Relaxed crystal structures

TaRh6Sb (P4/mmm), relaxed in r2SCAN:
{"group": "P4/mmm", "cell": {"a": 3.896, "c": 7.796}, "sites": [["Ta", "1a", 0, 0, 0], ["Rh", "1c", 0.5, 0.5, 0], ["Rh", "1d", 0.5, 0.5, 0.5], ["Rh", "4i", 0, 0.5, 0.2415], ["Sb", "1b", 0, 0, 0.5]]}

TaRh6Sb (Fm-3m), relaxed in r2SCAN:
{"group": "Fm-3m", "cell": {"a": 7.782}, "sites": [["Ta", "4a", 0, 0, 0], ["Sb", "4b", 0.5, 0.5, 0.5], ["Rh", "24d", 0, 0.25, 0.25]]}

TaRh6Sb (P4/mmm), relaxed in r2SCAN:
{"group": "P4/mmm", "cell": {"a": 5.518, "c": 3.883}, "sites": [["Ta", "1a", 0, 0, 0], ["Sb", "1c", 0.5, 0.5, 0], ["Rh", "2f", 0, 0.5, 0], ["Rh", "4k", 0.2431, 0.2431, 0.5]]}

TaRh6Sb (I4/mmm), relaxed in r2SCAN:
{"group": "I4/mmm", "cell": {"a": 3.908, "c": 30.942}, "sites": [["Ta", "4e", 0, 0, 0.0618], ["Sb", "4e", 0, 0, 0.1864], ["Rh", "4e", 0, 0, 0.4381], ["Rh", "4e", 0, 0, 0.3123], ["Rh", "4c", 0, 0.5, 0], ["Rh", "8g", 0, 0.5, 0.1224], ["Rh", "4d", 0, 0.5, 0.25]]}

TaRh6Sb (Pmmn), relaxed in r2SCAN:
{"group": "Pmmn", "origin": 2, "cell": {"a": 5.571, "b": 4.413, "c": 9.633}, "sites": [["Ta", "2a", 0.25, 0.25, 0.081], ["Sb", "2b", 0.25, 0.75, 0.4127], ["Rh", "2b", 0.25, 0.75, 0.9172], ["Rh", "2a", 0.25, 0.25, 0.5842], ["Rh", "4f", -0.0018, 0.25, 0.3252], ["Rh", "4f", 0.0072, 0.25, 0.8378]]}

TaRh6Sb (Cmmm), relaxed in r2SCAN:
{"group": "Cmmm", "cell": {"a": 33.466, "b": 3.895, "c": 3.896}, "sites": [["Rh", "2b", 0.5, 0, 0], ["Rh", "2d", 0, 0, 0.5], ["Sb", "4g", 0.0542, 0, 0], ["Rh", "4g", 0.3908, 0, 0], ["Rh", "4h", 0.1092, 0, 0.5], ["Ta", "4g", 0.1655, 0, 0], ["Rh", "4h", 0.3356, 0, 0.5], ["Rh", "4g", 0.2798, 0, 0], ["Rh", "4h", 0.2218, 0, 0.5]]}

TaRh6Sb (P4/mmm), relaxed in r2SCAN:
{"group": "P4/mmm", "cell": {"a": 3.89, "c": 15.618}, "sites": [["Ta", "2g", 0, 0, 0.1243], ["Sb", "2g", 0, 0, 0.3744], ["Rh", "2h", 0.5, 0.5, 0.1228], ["Rh", "2h", 0.5, 0.5, 0.3727], ["Rh", "2f", 0, 0.5, 0], ["Rh", "4i", 0, 0.5, 0.2436], ["Rh", "2e", 0, 0.5, 0.5]]}

TaRh6Sb (Pmma), relaxed in r2SCAN:
{"group": "Pmma", "cell": {"a": 5.51, "b": 3.885, "c": 11.049}, "sites": [["Ta", "2e", 0.25, 0, 0.1237], ["Sb", "2e", 0.25, 0, 0.6246], ["Rh", "2e", 0.25, 0, 0.3691], ["Rh", "2e", 0.25, 0, 0.8794], ["Rh", "2b", 0, 0.5, 0], ["Rh", "2d", 0, 0.5, 0.5], ["Rh", "4j", 0.0065, 0.5, 0.2438]]}
